Relaxed crystal structures

Ti3Mo4 (R-3m), relaxed in r2SCAN:
{"group": "R-3m", "cell": {"a": 4.472, "c": 19.16}, "sites": [["Ti", "3a", 0, 0, 0], ["Mo", "6c", 0, 0, 0.1481], ["Mo", "6c", 0, 0, 0.2822], ["Ti", "6c", 0, 0, 0.4237]]}

Ti3Mo2Tc2 (R-3m), relaxed in r2SCAN:
{"group": "R-3m", "cell": {"a": 4.352, "c": 19.453}, "sites": [["Ti", "3a", 0, 0, 0], ["Mo", "6c", 0, 0, 0.1471], ["Tc", "6c", 0, 0, 0.2842], ["Ti", "6c", 0, 0, 0.4236]]}

Ti3Nb2Ru2 (R-3m), relaxed in r2SCAN:
{"group": "R-3m", "cell": {"a": 4.413, "c": 19.516}, "sites": [["Ti", "3a", 0, 0, 0], ["Nb", "6c", 0, 0, 0.1462], ["Ru", "6c", 0, 0, 0.2868], ["Ti", "6c", 0, 0, 0.4223]]}

Ti3V2Ru2 (R-3m), relaxed in r2SCAN:
{"group": "R-3m", "cell": {"a": 4.304, "c": 18.981}, "sites": [["Ti", "3a", 0, 0, 0], ["V", "6c", 0, 0, 0.1507], ["Ru", "6c", 0, 0, 0.2845], ["Ti", "6c", 0, 0, 0.4271]]}

ScTi2Mo2Ru2 (R-3m), relaxed in r2SCAN:
{"group": "R-3m", "cell": {"a": 4.361, "c": 19.806}, "sites": [["Sc", "3a", 0, 0, 0], ["Mo", "6c", 0, 0, 0.1474], ["Ru", "6c", 0, 0, 0.2828], ["Ti", "6c", 0, 0, 0.4256]]}

Ti3Mo2Ru2 (R-3m), relaxed in r2SCAN:
{"group": "R-3m", "cell": {"a": 4.34, "c": 19.338}, "sites": [["Ti", "3a", 0, 0, 0], ["Mo", "6c", 0, 0, 0.1459], ["Ru", "6c", 0, 0, 0.2856], ["Ti", "6c", 0, 0, 0.4252]]}

Ti2VMo2Tc2 (R-3m), relaxed in r2SCAN:
{"group": "R-3m", "cell": {"a": 4.33, "c": 19.158}, "sites": [["V", "3a", 0, 0, 0], ["Mo", "6c", 0, 0, 0.1457], ["Tc", "6c", 0, 0, 0.2863], ["Ti", "6c", 0, 0, 0.4238]]}

Ti3Cr2Tc2 (R-3m), relaxed in r2SCAN:
{"group": "R-3m", "cell": {"a": 4.306, "c": 19.18}, "sites": [["Ti", "3a", 0, 0, 0], ["Cr", "6c", 0, 0, 0.1479], ["Tc", "6c", 0, 0, 0.2836], ["Ti", "6c", 0, 0, 0.4242]]}

ScTi2Mo2Tc2 (R-3m), relaxed in r2SCAN:
{"group": "R-3m", "cell": {"a": 4.41, "c": 19.75}, "sites": [["Sc", "3a", 0, 0, 0], ["Mo", "6c", 0, 0, 0.1494], ["Tc", "6c", 0, 0, 0.2803], ["Ti", "6c", 0, 0, 0.4242]]}

ScTi2Tc4 (R-3m), relaxed in r2SCAN:
{"group": "R-3m", "cell": {"a": 4.347, "c": 19.623}, "sites": [["Sc", "3a", 0, 0, 0], ["Tc", "6c", 0, 0, 0.1482], ["Tc", "6c", 0, 0, 0.2804], ["Ti", "6c", 0, 0, 0.426]]}

Ti2Mo2Tc2Al (R-3m), relaxed in r2SCAN:
{"group": "R-3m", "cell": {"a": 4.356, "c": 19.175}, "sites": [["Al", "3a", 0, 0, 0], ["Mo", "6c", 0, 0, 0.1468], ["Tc", "6c", 0, 0, 0.2829], ["Ti", "6c", 0, 0, 0.4208]]}

Ti3Mo2Tc2 (I4/mmm), relaxed in r2SCAN:
{"group": "I4/mmm", "cell": {"a": 3.118, "c": 21.838}, "sites": [["Ti", "2a", 0, 0, 0], ["Ti", "4e", 0, 0, 0.1385], ["Mo", "4e", 0, 0, 0.283], ["Tc", "4e", 0, 0, 0.4288]]}

Ti3Mo2Tc2 (Cmcm), relaxed in r2SCAN:
{"group": "Cmcm", "cell": {"a": 3.115, "b": 30.559, "c": 4.457}, "sites": [["Ti", "4c", 0, 0.0352, 0.25], ["Ti", "4c", 0, 0.1753, 0.25], ["Mo", "4c", 0, 0.3209, 0.25], ["Tc", "4c", 0, 0.465, 0.25], ["Tc", "4c", 0, 0.606, 0.25], ["Mo", "4c", 0, 0.7521, 0.25], ["Ti", "4c", 0, 0.8955, 0.25]]}
